Relaxed point defects in Ba3Lu4O9 (R32)

Each is one defect in a periodic cell, named by the atoms that it adds and removes. Nearby atoms may have rearranged, and its site needn't be the most stable one. Unless it was free, the lattice is the bulk crystal's, which may come from another functional.

Cr in place of one Lu atom (Ba12CrLu15O36, atomic moments summing to 2.7 μB), relaxed in r2SCAN:
64
Lattice="-5.9992 -3.4637 8.2965 0 6.9273 8.2965 -5.9992 3.4637 -8.2965" pbc="T T T"
Lu -6.011 3.461 -4.306
O -5.999 1.845 -2.6
O -7.419 4.251 -2.601
O -4.624 4.281 -2.61
Ba -3.075 1.801 -2.151
Ba -8.916 1.749 -2.147
Ba -6.042 6.837 -2.146
Cr -6.013 3.46 -1.291
Ba -5.991 0.107 -0.199
Ba -8.917 5.124 -0.192
Ba -3.113 5.149 -0.208
O -4.615 2.576 -0.097
O -7.471 2.698 -0.095
O -5.938 5.112 -0.099
O -2.78 0.068 -0.04
O -10.564 2.363 -0.04
O -4.676 7.955 -0.03
O -1.615 2.841 0.053
Lu -8.96 1.722 1.268
Lu -3.03 1.771 1.273
Lu -6.039 6.889 1.269
Ba -6.012 3.466 2.061
O -4.312 0.633 2.735
O -9.293 3.401 2.731
O -4.422 6.332 2.734
O -10.267 0.624 2.829
O -7.411 1.219 2.815
O -1.424 1.201 2.836
O -3.373 3.361 2.822
O -7.259 5.806 2.811
O -6.334 8.565 2.833
Lu -6.026 -0.008 3.907
Lu -9.008 5.206 3.906
Lu -3 5.181 3.907
Lu -9.039 1.733 4.378
Lu -3.006 1.7 4.384
Lu -5.992 6.945 4.381
O -4.533 0.72 5.532
O -9.146 3.542 5.533
O -4.37 6.129 5.534
O -6.181 -1.696 5.591
O -7.485 0.895 5.619
O -3.067 3.468 5.621
O -1.459 5.882 5.582
O -7.491 6.002 5.61
O -10.383 6.187 5.584
Ba -6.004 3.457 6.149
Lu -6.002 -0.009 7.029
Lu -9.018 5.183 7.024
Lu -3.013 5.206 7.027
O -5.667 1.749 8.261
O -7.662 4.022 8.258
O -1.667 4.116 8.336
O -4.692 4.609 8.269
O -8.739 6.894 8.334
Lu -6.013 3.46 9.545
Ba -5.967 0.017 10.394
Ba -9.018 5.148 10.395
Ba -3.044 5.215 10.395
O -7.285 2.345 11.06
O -4.413 2.914 11.06
O -6.342 5.115 11.064
Lu -6.011 3.459 12.659
Ba -6.007 3.457 16.34

Cr in place of one Lu atom (Ba12CrLu15O36, charge +2, atomic moments summing to 0.9 μB), loosely relaxed in r2SCAN:
64
Lattice="-5.9992 -3.4637 8.2965 0 6.9273 8.2965 -5.9992 3.4637 -8.2965" pbc="T T T"
O -5.859 2.125 -5.022
Cr -5.936 3.724 -4.552
O -4.588 3.797 -3.152
O -7.049 4.346 -3.159
O -6.373 1.413 -2.262
Ba -3.003 1.665 -2.189
Ba -6.081 6.925 -2.153
Ba -9.025 1.697 -2.149
Lu -6.01 3.341 -1.36
O -5.832 5.177 -0.063
O -4.536 2.525 -0.041
O -7.62 2.839 0.015
O -7.609 7.611 0.052
O -4.659 8.027 0.113
Ba -2.949 5.18 0.16
Lu -8.973 1.736 1.237
Lu -2.986 1.746 1.209
Lu -6.025 6.819 1.235
Ba -5.957 3.42 2.115
O -1.355 0.864 2.68
O -2.824 3.434 2.713
O -7.757 0.607 2.775
O -4.492 1.092 2.752
O -10.743 1.207 2.802
O -8.663 3.343 2.808
O -4.661 6.089 2.798
O -7.573 6.475 2.856
Lu -5.991 -0.018 3.913
Lu -9 5.166 3.948
Lu -3.001 5.215 3.954
Lu -2.973 1.72 4.324
Lu -8.997 1.724 4.385
Lu -6.054 6.871 4.529
O -6.333 -1.673 5.549
O -4.348 0.549 5.505
O -7.284 1.126 5.519
O -3.151 3.45 5.55
O -7.387 5.523 5.52
O -10.259 6.299 5.538
O -9.496 3.472 5.555
O -1.396 5.773 5.566
O -4.311 6.164 5.578
Ba -5.921 3.412 6.176
Lu -5.99 0.018 7.001
Lu -9.036 5.137 7.04
Lu -2.99 5.153 7.05
O -7.609 -0.682 8.232
Ba -6.01 6.871 8.233
O -4.601 -1.013 8.319
O -5.851 1.733 8.309
O -7.617 4.162 8.331
O -4.564 4.438 8.326
O -8.828 6.924 8.273
O -2.781 6.922 8.291
Ba -3.097 1.742 8.479
Lu -6.005 3.474 9.596
Ba -6.069 0.029 10.422
Ba -9.007 5.178 10.456
Ba -3.006 5.237 10.452
O -4.675 2.346 11.033
O -7.586 2.885 11.087
O -5.652 5.102 11.103
Lu -5.983 3.454 12.671
Ba -6.006 3.501 16.416
